Relaxed crystal structures

RbInS2 (I4/mcm), relaxed in r2SCAN+rVV10:
{"group": "I4/mcm", "cell": {"a": 7.966, "c": 6.753}, "sites": [["Rb", "4a", 0, 0, 0.25], ["In", "4b", 0, 0.5, 0.25], ["S", "8h", 0.1635, 0.6635, 0]]}

Cu2InS3 (Cc), no spin, relaxed in r2SCAN+rVV10:
{"group": "Cc", "cell": {"a": 6.616, "b": 11.441, "c": 6.568, "beta": 109.3}, "sites": [["In", "4a", 0, 0.0923, 0], ["Cu", "4a", -0.0151, 0.4193, -0.0117], ["Cu", "4a", -0.0025, 0.746, -0.0102], ["S", "4a", 0.3937, 0.0837, 0.1261], ["S", "4a", 0.3539, 0.4072, 0.0991], ["S", "4a", 0.358, 0.7661, 0.1259]]}

AgZn2InS4 (Pc), relaxed in r2SCAN+rVV10:
{"group": "Pn", "cell": {"a": 7.861, "b": 6.797, "c": 6.473, "beta": 89.96}, "sites": [["Ag", "2a", 0.125, 0.838, 0], ["In", "2a", 0.3764, 0.3374, -0.0093], ["Zn", "2a", 0.6259, 0.8242, -0.0093], ["Zn", "2a", 0.8751, 0.3335, -0.0095], ["S", "2a", 0.1356, 0.847, 0.3879], ["S", "2a", 0.3636, 0.3435, 0.3728], ["S", "2a", 0.6159, 0.8158, 0.3507], ["S", "2a", 0.8878, 0.3256, 0.3505]]}

AgZn2InS4 (Pc), relaxed in r2SCAN:
{"group": "Pn", "cell": {"a": 7.9, "b": 6.831, "c": 6.496, "beta": 89.97}, "sites": [["Ag", "2a", 0.125, 0.8381, 0], ["In", "2a", 0.3767, 0.3376, -0.009], ["Zn", "2a", 0.626, 0.824, -0.0088], ["Zn", "2a", 0.8752, 0.3337, -0.009], ["S", "2a", 0.1354, 0.8469, 0.3893], ["S", "2a", 0.3633, 0.3438, 0.373], ["S", "2a", 0.6163, 0.8149, 0.3514], ["S", "2a", 0.8883, 0.3263, 0.3511]]}
